Relaxed surfaces of TlAuPd2 (P4/mmm)

Miller indices refer to the conventional cell with roughly a = 4.2 Å, c = 4.0 Å. A slab's termination, or an adsorbate's site, needn't be the most stable one. Unless it was free, the lattice is the bulk crystal's, which may come from another functional.

A (111) slab (7 Au, 14 Pd and 7 Tl atoms), relaxed in r2SCAN:
28
Lattice="5.7381 0 0 2.6371 5.0962 0 0 0 28.602" pbc="T T F"
Tl 5.688 3.461 6.94
Au 1.478 0.9 7.227
Pd 4.386 0.92 7.327
Pd 2.832 3.473 7.327
Tl 3.058 1.861 9.588
Pd 5.931 1.875 9.583
Pd 4.391 4.405 9.583
Au 7.218 4.392 9.584
Tl 0.443 0.27 11.927
Pd 3.314 0.273 11.942
Pd 1.766 2.818 11.942
Au 4.632 2.819 11.939
Au 2.014 1.226 14.301
Pd 4.883 1.226 14.301
Pd 3.333 3.774 14.301
Tl 6.202 3.774 14.301
Tl 3.585 2.182 16.675
Pd 6.453 2.178 16.66
Pd 4.9 4.73 16.66
Au 7.772 4.729 16.663
Tl 0.971 0.591 19.014
Pd 3.836 0.576 19.019
Pd 2.275 3.142 19.019
Au 5.186 3.156 19.018
Pd 5.381 1.532 21.275
Pd 3.834 4.075 21.275
Au 2.551 1.552 21.375
Tl 6.716 4.087 21.662

A (100) slab (4 Au, 8 Pd and 4 Tl atoms), relaxed in r2SCAN with the first 8 atoms held:
16
Lattice="3.89 0 0 0 4.2183 0 0 0 29.1639" pbc="T T F"
Pd 1.945 0 11.418
Au 0 2.109 11.418
Tl 0 0 13.527
Pd 1.945 2.109 13.527
Pd 1.945 0 15.637
Au 0 2.109 15.637
Tl 0 0 17.746
Pd 1.945 2.109 17.746
Au 0 2.109 7.202
Pd 1.945 0 7.349
Tl 0 0 9.303
Pd 1.945 2.109 9.326
Pd 1.945 0 19.842
Au 0 2.109 19.838
Pd 1.945 2.109 21.778
Tl 0 0 22.148

A (101) slab (10 Au, 20 Pd and 10 Tl atoms), relaxed in r2SCAN:
40
Lattice="5.7381 0 0 0 8.4365 0 0 0 28.6982" pbc="T T F"
Au 1.857 6.327 7.417
Pd 4.649 6.327 7.539
Tl 0.155 0.173 8.408
Tl 0.155 4.045 8.408
Pd 2.988 4.24 8.76
Pd 2.988 8.415 8.76
Pd 1.366 2.109 10.011
Au 4.249 2.109 9.998
Pd 1.325 6.327 10.124
Au 4.277 6.327 10.18
Tl 2.661 0.012 11.51
Pd 5.534 0.032 11.473
Tl 2.661 4.206 11.51
Pd 5.534 4.186 11.473
Au 1.101 2.109 12.907
Pd 3.978 2.109 12.929
Au 1.087 6.327 12.914
Pd 3.961 6.327 12.95
Pd 2.405 0 14.349
Tl 5.274 0 14.349
Pd 2.405 4.218 14.349
Tl 5.274 4.218 14.349
Pd 0.849 2.109 15.748
Au 3.724 2.109 15.784
Pd 0.833 6.327 15.769
Au 3.709 6.327 15.792
Tl 2.15 4.23 17.189
Pd 5.014 4.25 17.225
Tl 2.15 8.425 17.189
Pd 5.014 8.405 17.225
Au 0.533 2.109 18.518
Pd 3.485 2.109 18.575
Au 0.561 6.327 18.7
Pd 3.444 6.327 18.687
Pd 1.823 0.021 19.939
Pd 1.823 4.197 19.939
Tl 4.655 4.391 20.291
Tl 4.655 8.263 20.291
Pd 0.161 2.109 21.159
Au 2.953 2.109 21.282

A (212) slab (16 Au, 32 Pd and 16 Tl atoms), relaxed in r2SCAN:
64
Lattice="5.7381 0 0 -0.4639 17.816 0 0 0 25.2332" pbc="T T F"
Au 1.165 1.326 7.4
Pd 4.121 1.201 7.454
Tl 2.41 16.592 7.588
Tl -0.105 7.962 7.794
Pd 2.8 7.889 8.115
Pd -0.41 16.742 8.058
Au 1.383 5.524 8.586
Au 4.052 14.347 8.58
Pd 4.343 5.576 8.734
Pd 1.207 14.378 8.712
Tl 2.975 3.164 8.935
Tl -0.11 11.902 8.889
Pd 0.085 3.099 9.216
Pd 2.792 11.996 9.335
Au 1.471 9.58 9.832
Pd 4.385 9.555 9.864
Pd 1.813 0.612 9.956
Au 4.609 0.587 10.001
Pd 0.212 7.097 10.643
Pd 2.862 15.964 10.592
Tl 3.062 7.082 10.69
Tl -0.004 15.957 10.657
Pd 1.779 4.592 11.235
Au 4.63 4.592 11.303
Au 1.502 13.495 11.315
Pd 4.402 13.524 11.27
Tl 0.467 2.17 11.904
Pd 3.327 2.183 11.899
Pd 0.206 11.071 11.877
Tl 3.094 11.059 11.931
Pd 1.743 8.636 12.596
Au 4.624 8.623 12.618
Au 1.578 17.506 12.615
Pd 4.459 17.493 12.638
Tl 0.46 6.143 13.33
Pd 3.339 6.129 13.334
Tl 3.108 15.07 13.303
Pd 0.258 15.058 13.356
Au 2.036 3.721 13.93
Au 4.7 12.634 13.918
Pd 4.887 3.721 13.998
Pd 1.8 12.605 13.963
Tl 3.604 1.231 14.543
Pd 0.716 1.216 14.59
Tl 0.468 10.172 14.576
Pd 3.34 10.165 14.641
Au 2.056 7.726 15.232
Pd 4.853 7.701 15.277
Au 4.731 16.549 15.401
Pd 1.817 16.574 15.369
Pd 3.41 14.133 15.898
Pd 0.843 5.214 16.017
Tl 3.691 5.149 16.298
Tl 0.574 14.227 16.344
Pd 2.323 2.737 16.499
Pd 4.995 11.751 16.521
Au 5.283 2.789 16.647
Au 2.15 11.782 16.653
Pd 3.865 0.424 17.118
Pd 0.874 9.387 17.175
Tl 1.033 0.351 17.44
Tl 3.792 9.537 17.645
Au 5.501 6.987 17.833
Pd 2.545 7.112 17.779
